Relaxed structures: Fm-3m Au(111) on I-43m Pd16S7(110)

15 cells of Au(111) on 2 of Pd16S7(110), with [1-32] along [1-1-1]; the film is strained by +2.7% and +0.6% in the plane and −2.2% along its normal. The learned potential PET-MAD placed the film on the substrate, for up to three pairs of terminations. DFT then relaxed up to 6 Å on each side of the interface, with the rest of the substrate held and the rest of the film rigid, and the same atoms of each slab alone.

The interface (Au75Pd64S28), relaxed in r2SCAN+rVV10:
167
Lattice="7.7564 0 0 2.5854 14.6255 0 0 0 35.84" pbc="T T F"
S 2.658 3.763 6.692
S 7.829 11.076 6.692
S 6.956 2.208 6.751
S 7.517 7.3 6.752
S 4.37 9.521 6.751
S 4.931 14.612 6.752
Pd 4.835 3.132 6.901
Pd 1.336 5.606 6.898
Pd 2.25 10.444 6.901
Pd 6.507 12.919 6.898
Pd 6.001 0.082 7.065
Pd 5.833 5.687 7.062
Pd 3.416 7.395 7.065
Pd 3.248 13 7.062
Pd 0.663 0.944 8.228
Pd 5.834 8.257 8.228
Pd 3.78 0.909 8.309
Pd 7.355 3.869 8.309
Pd 8.951 8.222 8.309
Pd 4.77 11.181 8.309
Pd 2.203 3.114 8.841
S 4.368 6.177 8.784
Pd 7.374 10.427 8.841
S 9.539 13.489 8.784
Pd 4.729 3.994 9.465
Pd 2.188 5.788 9.463
Pd 2.143 11.307 9.465
Pd 7.359 13.101 9.463
S 5.128 1.804 9.933
S 7.749 5.434 9.934
S 2.543 9.116 9.933
S 5.163 12.746 9.934
Pd 2.156 0.304 10.47
Pd 7.323 2.133 10.471
Pd 7.327 7.616 10.47
Pd 4.738 9.446 10.471
Pd 4.744 6.708 10.985
Pd 9.915 14.02 10.985
S 1.774 2.511 11.085
S 6.944 9.824 11.085
Pd 4.744 0.273 11.553
Pd 6.432 4.563 11.553
Pd 2.158 7.586 11.553
Pd 3.847 11.876 11.553
Pd 3.185 4.505 11.654
Pd 8.356 11.817 11.654
Pd 4.79 13.976 13.046
S 0.046 0.05 13.084
Pd 6.453 1.87 13.122
Pd 3.207 1.983 13.109
S 4.972 3.639 13.099
Pd 0.808 3.665 13.149
S 1.778 5.972 13.137
Pd 7.343 6.703 13.106
S 5.161 7.344 13.095
Pd 3.807 9.165 13.072
S 6.971 13.215 13.097
Pd 8.402 9.286 13.172
S 2.434 11.009 13.167
Pd 5.966 10.981 13.153
Pd 3.227 4.528 14.613
Pd 4.79 0.208 14.675
Pd 6.396 4.532 14.689
Pd 2.2 7.537 14.786
Pd 8.359 11.858 14.76
Pd 3.791 11.975 14.772
S 7.059 9.93 15.041
S 1.786 2.741 15.154
Pd 4.776 6.678 15.21
Pd 9.916 14.073 15.201
Pd 2.217 0.55 15.473
Pd 4.863 9.571 15.494
Pd 7.296 7.739 15.698
Pd 7.428 2.176 15.837
S 7.769 5.592 16.142
S 5.274 1.758 16.229
S 2.783 9.032 16.424
S 5.019 13.089 16.372
Pd 4.573 3.807 16.887
Pd 2.144 5.603 16.89
Pd 2.131 11.13 16.971
Pd 7.208 13.105 17.004
Pd 7.27 10.112 17.323
S 9.463 13.333 17.337
S 4.352 6.056 17.385
Pd 1.821 2.897 17.515
Pd 3.835 1.028 17.736
Pd 4.753 11.28 17.699
Pd 7.045 4.263 17.753
Pd 9.044 7.97 17.79
Pd 4.554 8.409 17.883
Pd 3.709 14.546 17.86
Au 5.209 2.72 19.547
Au 6.702 8.312 19.487
Au 8.37 6.021 19.605
Au 2.897 4.326 19.673
Au 5.509 5.666 19.681
Au 9.11 9.743 19.741
Au 6.788 11.305 19.714
Au 7.155 0.641 19.814
Au 9.53 12.447 19.756
Au 7.156 14.12 19.829
Au 2.336 1.372 19.917
Au 8.02 3.231 19.94
Au 3.089 7.375 19.913
Au 4.532 13.014 19.921
Au 4.136 10.089 19.987
Au 6.204 3.831 22.047
Au 6.742 6.696 22.005
Au 5.647 0.929 22.114
Au 3.49 2.829 22.071
Au 1.234 4.77 22.13
Au 3.949 5.701 22.08
Au 7.267 9.601 22.066
Au 7.827 12.539 22.121
Au 2.778 13.56 22.129
Au 0.717 1.783 22.218
Au 1.637 7.705 22.154
Au 4.54 8.522 22.163
Au 2.311 10.65 22.157
Au 5.103 11.518 22.184
Au 5.553 14.474 22.17
Au 1.284 0.206 24.429
Au 4.041 1.181 24.429
Au 6.799 2.156 24.429
Au 1.801 3.131 24.429
Au 4.558 4.106 24.429
Au 7.316 5.081 24.429
Au 2.318 6.056 24.429
Au 5.075 7.031 24.429
Au 7.833 8.006 24.429
Au 2.835 8.981 24.429
Au 5.593 9.956 24.429
Au 8.35 10.931 24.429
Au 3.352 11.906 24.429
Au 6.11 12.881 24.429
Au 8.867 13.856 24.429
Au 7.372 0.536 26.742
Au 2.373 1.511 26.742
Au 5.131 2.486 26.742
Au 7.889 3.461 26.742
Au 2.89 4.436 26.742
Au 5.648 5.412 26.742
Au 8.406 6.386 26.742
Au 3.407 7.362 26.742
Au 6.165 8.337 26.742
Au 8.923 9.312 26.742
Au 3.924 10.287 26.742
Au 6.682 11.262 26.742
Au 9.44 12.237 26.742
Au 4.441 13.212 26.742
Au 7.199 14.187 26.742
Au 5.705 0.872 29.107
Au 0.706 1.847 29.107
Au 3.464 2.822 29.107
Au 6.222 3.797 29.107
Au 1.223 4.772 29.107
Au 3.981 5.747 29.107
Au 6.739 6.722 29.107
Au 1.74 7.697 29.107
Au 4.498 8.672 29.107
Au 7.256 9.647 29.107
Au 2.257 10.622 29.107
Au 5.015 11.597 29.107
Au 7.773 12.572 29.107
Au 2.775 13.547 29.107
Au 5.532 14.522 29.107

The strained slab of Fm-3m Au(111) alone (Au75), relaxed in r2SCAN+rVV10:
75
Lattice="7.7564 0 0 2.5854 14.6255 0 0 0 22.4" pbc="T T F"
Au 7.413 0.481 6.571
Au 2.413 1.457 6.57
Au 5.171 2.431 6.571
Au 7.929 3.406 6.57
Au 2.93 4.383 6.569
Au 5.687 5.357 6.57
Au 8.445 6.33 6.57
Au 3.446 7.307 6.569
Au 6.204 8.282 6.57
Au 8.962 9.257 6.57
Au 3.963 10.231 6.57
Au 6.722 11.206 6.57
Au 9.48 12.182 6.57
Au 4.482 13.156 6.571
Au 7.24 14.131 6.571
Au 5.727 0.836 8.9
Au 0.729 1.81 8.9
Au 3.486 2.787 8.9
Au 6.245 3.762 8.9
Au 1.246 4.736 8.9
Au 4.003 5.711 8.9
Au 6.761 6.686 8.9
Au 1.763 7.661 8.9
Au 4.52 8.635 8.9
Au 7.278 9.611 8.9
Au 2.28 10.586 8.9
Au 5.038 11.56 8.9
Au 7.796 12.536 8.9
Au 2.797 13.511 8.9
Au 5.555 14.486 8.9
Au 1.289 0.216 11.199
Au 4.046 1.191 11.199
Au 6.804 2.166 11.199
Au 1.806 3.141 11.199
Au 4.564 4.116 11.199
Au 7.321 5.091 11.199
Au 2.323 6.066 11.199
Au 5.081 7.041 11.199
Au 7.838 8.016 11.199
Au 2.84 8.991 11.199
Au 5.598 9.966 11.199
Au 8.355 10.941 11.199
Au 3.357 11.916 11.199
Au 6.115 12.892 11.199
Au 8.873 13.867 11.199
Au 7.377 0.546 13.512
Au 2.378 1.522 13.512
Au 5.136 2.497 13.512
Au 7.894 3.472 13.512
Au 2.895 4.447 13.512
Au 5.653 5.422 13.512
Au 8.411 6.397 13.512
Au 3.412 7.372 13.512
Au 6.17 8.347 13.512
Au 8.928 9.322 13.512
Au 3.929 10.297 13.512
Au 6.687 11.272 13.512
Au 9.445 12.247 13.512
Au 4.447 13.222 13.512
Au 7.204 14.197 13.512
Au 5.71 0.882 15.877
Au 0.711 1.857 15.877
Au 3.469 2.832 15.877
Au 6.227 3.807 15.877
Au 1.228 4.782 15.877
Au 3.986 5.757 15.877
Au 6.744 6.732 15.877
Au 1.746 7.707 15.877
Au 4.503 8.682 15.877
Au 7.261 9.657 15.877
Au 2.263 10.632 15.877
Au 5.02 11.607 15.877
Au 7.778 12.582 15.877
Au 2.78 13.557 15.877
Au 5.537 14.532 15.877

The interface (Au75Pd64S28), relaxed in r2SCAN+rVV10:
167
Lattice="7.7564 0 0 2.5854 14.6255 0 0 0 35.84" pbc="T T F"
Pd 0.542 0.77 6.586
Pd 3.704 0.821 6.644
Pd 7.299 3.764 6.646
Pd 5.713 8.082 6.586
Pd 8.875 8.133 6.644
Pd 4.714 11.077 6.646
S 4.38 6.198 6.864
S 9.551 13.511 6.864
Pd 2.138 3.016 7.268
Pd 7.309 10.328 7.268
Pd 4.721 4.003 7.535
Pd 2.197 5.784 7.538
Pd 2.136 11.316 7.535
Pd 7.368 13.096 7.538
S 5.205 1.847 7.929
S 7.758 5.52 7.935
S 2.619 9.16 7.929
S 5.172 12.832 7.935
Pd 2.097 0.311 8.744
Pd 7.347 2.081 8.745
Pd 7.268 7.624 8.744
Pd 4.761 9.394 8.745
Pd 4.67 6.606 9.152
Pd 9.841 13.918 9.152
S 1.755 2.487 9.433
S 6.926 9.8 9.433
Pd 4.748 0.34 9.618
Pd 6.488 4.587 9.624
Pd 2.162 7.652 9.618
Pd 3.902 11.899 9.624
Pd 3.136 4.433 9.759
Pd 8.307 11.745 9.759
S 5.028 3.682 11.22
S 1.785 5.975 11.215
S 2.442 10.994 11.22
S 6.955 13.288 11.215
Pd 6.427 1.842 11.286
Pd 3.206 1.926 11.276
Pd 0.748 3.666 11.281
Pd 7.337 6.679 11.284
S 5.141 7.279 11.263
Pd 3.842 9.155 11.286
Pd 8.377 9.239 11.276
Pd 5.919 10.979 11.281
Pd 4.752 13.991 11.284
S 10.311 14.592 11.263
Pd 3.185 4.505 12.735
Pd 8.356 11.817 12.735
Pd 4.744 0.273 12.836
Pd 6.432 4.563 12.836
Pd 2.158 7.586 12.836
Pd 3.847 11.876 12.836
S 1.775 2.536 13.228
S 6.985 9.861 13.25
Pd 9.911 14.032 13.415
Pd 4.756 6.728 13.451
Pd 2.163 0.336 13.868
Pd 7.341 2.162 13.903
Pd 7.369 7.669 13.907
Pd 4.801 9.491 13.927
S 5.142 1.835 14.422
S 7.769 5.489 14.413
S 2.617 9.129 14.434
S 5.153 12.791 14.424
Pd 7.336 13.086 14.93
Pd 4.714 3.986 14.984
Pd 2.19 5.792 14.983
Pd 2.164 11.282 14.984
Pd 2.122 3.039 15.463
Pd 7.345 10.342 15.497
S 9.521 13.486 15.612
S 4.371 6.166 15.692
Pd 3.796 0.902 16.009
Pd 7.317 3.96 16.028
Pd 0.585 0.804 16.075
Pd 5.795 8.1 16.107
Pd 9.097 8.23 16.08
Pd 4.763 11.292 16.098
Pd 5.929 0.124 17.486
S 6.993 2.223 17.508
Pd 6.516 12.912 17.527
Pd 4.793 2.97 17.559
S 2.572 3.617 17.623
Pd 1.259 5.517 17.572
Pd 5.857 5.603 17.637
S 7.573 7.326 17.551
Pd 3.462 7.359 17.628
S 4.596 9.539 17.598
Pd 2.402 10.363 17.635
S 7.965 11.117 17.552
Pd 3.144 13.032 17.582
S 4.911 14.592 17.556
Au 4.301 0.979 19.697
Au 7.482 4.865 19.843
Au 1.437 0.036 19.907
Au 6.992 1.973 19.929
Au 2.015 2.898 19.886
Au 7.801 7.826 19.909
Au 2.75 8.758 19.927
Au 5.566 9.806 19.884
Au 8.305 10.706 19.938
Au 3.417 11.723 19.939
Au 9.004 13.597 19.909
Au 4.779 4.058 19.987
Au 2.435 5.926 19.966
Au 5.079 6.887 19.953
Au 6.177 12.699 20.117
Au 7.51 0.38 22.212
Au 2.542 1.348 22.182
Au 5.258 2.315 22.198
Au 8.052 3.29 22.213
Au 3.025 4.269 22.24
Au 8.5 6.205 22.229
Au 6.227 8.181 22.232
Au 8.958 9.134 22.238
Au 3.954 10.114 22.231
Au 9.481 12.045 22.241
Au 7.328 14.077 22.236
Au 5.8 5.259 22.261
Au 3.483 7.214 22.267
Au 6.715 11.044 22.277
Au 4.486 13.053 22.279
Au 5.792 0.708 24.537
Au 0.793 1.683 24.537
Au 3.551 2.658 24.537
Au 6.309 3.634 24.537
Au 1.31 4.609 24.537
Au 4.068 5.584 24.537
Au 6.826 6.559 24.537
Au 1.827 7.534 24.537
Au 4.585 8.509 24.537
Au 7.343 9.484 24.537
Au 2.344 10.459 24.537
Au 5.102 11.434 24.537
Au 7.86 12.409 24.537
Au 2.861 13.384 24.537
Au 5.619 14.359 24.537
Au 1.365 0.064 26.85
Au 4.123 1.039 26.85
Au 6.881 2.014 26.85
Au 1.883 2.989 26.85
Au 4.64 3.964 26.85
Au 7.398 4.939 26.85
Au 2.4 5.914 26.85
Au 5.158 6.889 26.85
Au 7.915 7.864 26.85
Au 2.917 8.839 26.85
Au 5.675 9.814 26.85
Au 8.432 10.789 26.85
Au 3.434 11.764 26.85
Au 6.192 12.739 26.85
Au 8.95 13.714 26.85
Au 7.455 0.399 29.215
Au 2.456 1.374 29.215
Au 5.214 2.349 29.215
Au 7.972 3.324 29.215
Au 2.974 4.299 29.215
Au 5.731 5.274 29.215
Au 8.489 6.249 29.215
Au 3.491 7.224 29.215
Au 6.248 8.199 29.215
Au 9.006 9.175 29.215
Au 4.008 10.149 29.215
Au 6.766 11.124 29.215
Au 9.523 12.1 29.215
Au 4.525 13.075 29.215
Au 7.283 14.05 29.215
